Relaxed point defects in ReRuB3 (P63mc)

Each is one defect in a periodic cell, named by the atoms that it adds and removes. Nearby atoms may have rearranged, and its site needn't be the most stable one. Unless it was free, the lattice is the bulk crystal's, which may come from another functional.

Cu in place of one Re atom (B54CuRe17Ru18), relaxed in r2SCAN:
90
Lattice="-8.697 0 0 4.3485 -7.5318 0 0 0 13.0633" pbc="T T T"
B -2.876 -6.708 0.38
B 0 -6.705 0.389
B 2.876 -6.708 0.38
B -4.349 -4.158 0.38
B -1.446 -4.183 0.405
B 1.446 -4.183 0.405
B -5.79 -1.669 0.389
B -2.907 -1.669 0.389
B 0 -1.677 0.405
Cu -4.349 -5.858 1.805
Re -1.43 -5.86 1.856
Re 1.43 -5.86 1.856
Re -5.806 -3.33 1.856
Re -2.891 -3.33 1.856
Re 0 -3.347 1.859
Re -7.236 -0.853 1.856
Re -1.461 -0.853 1.856
Re -4.349 -0.837 1.852
B 0 -6.707 3.344
B -1.459 -4.19 3.329
B 1.459 -4.19 3.329
B -5.788 -1.668 3.344
B -2.909 -1.668 3.344
B 0 -1.662 3.329
B -2.902 -6.693 3.356
B 2.902 -6.693 3.356
B -4.349 -4.188 3.356
Ru -4.349 -5.858 4.735
Ru -1.45 -5.858 4.733
Ru 1.45 -5.858 4.733
Ru -5.798 -3.348 4.733
Ru -2.899 -3.348 4.733
Ru 0 -3.347 4.735
Ru -7.248 -0.837 4.733
Ru -4.349 -0.837 4.739
Ru -1.449 -0.837 4.733
B -2.895 -6.697 6.196
B 0 -6.694 6.19
B 2.895 -6.697 6.196
B -4.349 -4.18 6.196
B -1.448 -4.183 6.191
B 1.448 -4.183 6.191
B -5.798 -1.674 6.19
B -2.899 -1.674 6.19
B 0 -1.676 6.191
B -4.349 -5.858 6.932
B -1.449 -5.857 6.93
B 1.449 -5.857 6.93
B -5.799 -3.348 6.93
B -2.898 -3.348 6.93
B 0 -3.347 6.929
B -7.249 -0.838 6.93
B -4.349 -0.837 6.931
B -1.448 -0.838 6.93
Re -2.896 -6.697 8.388
Re 0 -6.694 8.384
Re 2.896 -6.697 8.388
Re -4.349 -4.181 8.388
Re -1.448 -4.183 8.384
Re 1.448 -4.183 8.384
Re -5.799 -1.674 8.384
Re -2.898 -1.674 8.384
Re 0 -1.676 8.384
B -4.349 -5.858 9.857
B -1.449 -5.857 9.88
B 1.449 -5.857 9.88
B -5.799 -3.348 9.88
B -2.898 -3.348 9.88
B 0 -3.347 9.884
B -7.249 -0.838 9.88
B -4.349 -0.837 9.874
B -1.448 -0.838 9.88
Ru -2.902 -6.693 11.276
Ru 0 -6.697 11.263
Ru 2.902 -6.693 11.276
Ru -4.349 -4.188 11.276
Ru -1.449 -4.184 11.269
Ru 1.449 -4.184 11.269
Ru -5.797 -1.673 11.263
Ru -2.9 -1.673 11.263
Ru 0 -1.675 11.269
B -4.349 -5.858 12.681
B -1.444 -5.851 12.721
B 1.444 -5.851 12.721
B -5.807 -3.346 12.721
B -2.89 -3.346 12.721
B 0 -3.347 12.726
B -7.251 -0.846 12.721
B -4.349 -0.837 12.718
B -1.446 -0.846 12.721

Cu in place of one Ru atom (B54CuRe18Ru17), relaxed in r2SCAN:
90
Lattice="-8.697 0 0 4.3485 -7.5318 0 0 0 13.0633" pbc="T T T"
B -2.891 -6.696 0.392
B 0.003 -6.693 0.399
B 2.897 -6.696 0.393
B -4.346 -4.177 0.392
B -1.447 -4.183 0.402
B 1.452 -4.183 0.402
B -5.795 -1.672 0.399
B -2.896 -1.672 0.399
B 0.003 -1.672 0.402
Re -4.345 -5.856 1.864
Re -1.452 -5.858 1.855
Re 1.457 -5.858 1.855
Re -5.791 -3.349 1.855
Re -2.9 -3.349 1.855
Re 0.003 -3.346 1.86
Re -7.246 -0.83 1.855
Re -4.346 -0.835 1.854
Re -1.445 -0.83 1.855
B -2.908 -6.687 3.337
B 0.003 -6.7 3.346
B 2.914 -6.686 3.338
B -4.346 -4.196 3.337
B -5.789 -1.669 3.345
B -2.902 -1.669 3.346
B -1.457 -4.189 3.352
B 1.462 -4.188 3.352
B 0.003 -1.661 3.352
Cu -4.344 -5.855 4.727
Ru -1.446 -5.858 4.735
Ru 1.45 -5.857 4.735
Ru -5.796 -3.343 4.735
Ru -2.897 -3.344 4.735
Ru 0.002 -3.346 4.735
Ru -7.243 -0.837 4.735
Ru -4.346 -0.835 4.741
Ru -1.448 -0.837 4.735
B -2.894 -6.695 6.202
B 0.003 -6.699 6.195
B 2.901 -6.694 6.201
B -4.346 -4.18 6.202
B -1.449 -4.184 6.181
B 1.454 -4.184 6.18
B -5.79 -1.669 6.196
B -2.901 -1.669 6.195
B 0.003 -1.671 6.18
B -4.346 -5.857 6.91
B -1.448 -5.855 6.925
B 1.454 -5.855 6.925
B -5.796 -3.348 6.925
B -2.896 -3.348 6.925
B 0.002 -3.346 6.922
B -7.247 -0.835 6.925
B -4.346 -0.835 6.934
B -1.445 -0.835 6.925
Re -2.907 -6.687 8.378
Re 0.003 -6.691 8.387
Re 2.912 -6.687 8.379
Re -4.346 -4.195 8.378
Re -1.444 -4.181 8.381
Re 1.449 -4.181 8.381
Re -5.798 -1.674 8.387
Re -2.894 -1.673 8.387
Re 0.003 -1.676 8.381
B -4.346 -5.857 9.91
B -1.447 -5.852 9.875
B 1.453 -5.852 9.875
B -5.799 -3.349 9.875
B -2.892 -3.349 9.875
B 0.003 -3.346 9.874
B -7.249 -0.837 9.875
B -4.346 -0.835 9.874
B -1.442 -0.837 9.875
Ru -2.889 -6.698 11.266
Ru 0.003 -6.691 11.268
Ru 2.895 -6.698 11.266
Ru -4.346 -4.174 11.266
Ru -1.443 -4.181 11.268
Ru 1.448 -4.18 11.268
Ru -5.797 -1.673 11.268
Ru -2.894 -1.673 11.268
Ru 0.003 -1.677 11.268
B -4.345 -5.856 12.711
B -1.446 -5.855 12.721
B 1.452 -5.855 12.721
B -5.797 -3.346 12.721
B -2.894 -3.346 12.721
B 0.003 -3.346 12.733
B -7.246 -0.837 12.721
B -4.346 -0.835 12.722
B -1.446 -0.837 12.721

Cu in place of one B atom (B53CuRe18Ru18), relaxed in r2SCAN:
90
Lattice="-8.697 0 0 4.3485 -7.5318 0 0 0 13.0633" pbc="T T T"
B -2.9 -6.695 0.423
B 0 -6.695 0.412
B 2.9 -6.695 0.423
B -4.349 -4.185 0.423
B -1.447 -4.183 0.406
B 1.447 -4.183 0.406
B -5.798 -1.674 0.412
B -2.899 -1.674 0.412
B 0 -1.677 0.406
Re -4.349 -5.858 1.852
Re -1.448 -5.855 1.863
Re 1.448 -5.855 1.863
Re -5.802 -3.348 1.863
Re -2.895 -3.348 1.863
Re 0 -3.347 1.854
Re -7.25 -0.84 1.863
Re -4.349 -0.837 1.86
Re -1.447 -0.84 1.863
B -2.905 -6.691 3.344
B 0 -6.695 3.348
B 2.905 -6.691 3.344
B -4.349 -4.192 3.344
B -1.446 -4.182 3.347
B 1.446 -4.182 3.347
B -5.798 -1.674 3.348
B -2.899 -1.674 3.348
B 0 -1.678 3.347
Ru -4.349 -5.858 4.721
Ru -1.449 -5.856 4.726
Ru 1.449 -5.856 4.726
Ru -5.8 -3.348 4.726
Ru -2.897 -3.348 4.726
Ru 0 -3.347 4.732
Ru -7.249 -0.838 4.726
Ru -4.349 -0.837 4.73
Ru -1.448 -0.838 4.726
B -2.9 -6.695 6.17
B 0 -6.693 6.172
B 2.9 -6.695 6.17
B -4.349 -4.185 6.17
B -1.445 -4.182 6.18
B 1.445 -4.182 6.18
B -5.8 -1.675 6.172
B -2.897 -1.675 6.172
B 0 -1.679 6.18
B -4.349 -5.858 6.926
B -1.438 -5.856 6.904
B 1.438 -5.856 6.904
B -5.805 -3.338 6.904
B -2.892 -3.338 6.904
B 0 -3.347 6.927
B -7.243 -0.848 6.904
B -4.349 -0.837 6.914
B -1.454 -0.848 6.904
Re -2.839 -6.73 8.317
Re 2.839 -6.73 8.317
Re -4.349 -4.115 8.317
Re 0 -6.693 8.371
Re -1.45 -4.185 8.376
Re 1.45 -4.185 8.376
Re -5.8 -1.675 8.371
Re -2.897 -1.675 8.371
Re 0 -1.673 8.376
Cu -4.349 -5.858 9.905
B -1.453 -5.866 9.864
B 1.453 -5.866 9.864
B -5.789 -3.347 9.864
B -2.908 -3.347 9.864
B 0 -3.347 9.878
B -7.242 -0.829 9.864
B -4.349 -0.837 9.862
B -1.455 -0.829 9.864
Ru -2.79 -6.758 11.344
Ru 2.79 -6.758 11.344
Ru 0 -6.69 11.275
Ru -1.46 -4.19 11.271
Ru 1.46 -4.19 11.271
Ru -4.349 -4.058 11.344
Ru -5.802 -1.676 11.275
Ru -2.895 -1.676 11.275
Ru 0 -1.662 11.271
B -4.349 -5.858 12.693
B 0 -3.347 12.72
B -4.349 -0.837 12.738
B -1.438 -5.858 12.75
B 1.438 -5.858 12.75
B -5.804 -3.338 12.75
B -2.893 -3.338 12.75
B -7.242 -0.847 12.75
B -1.455 -0.847 12.75
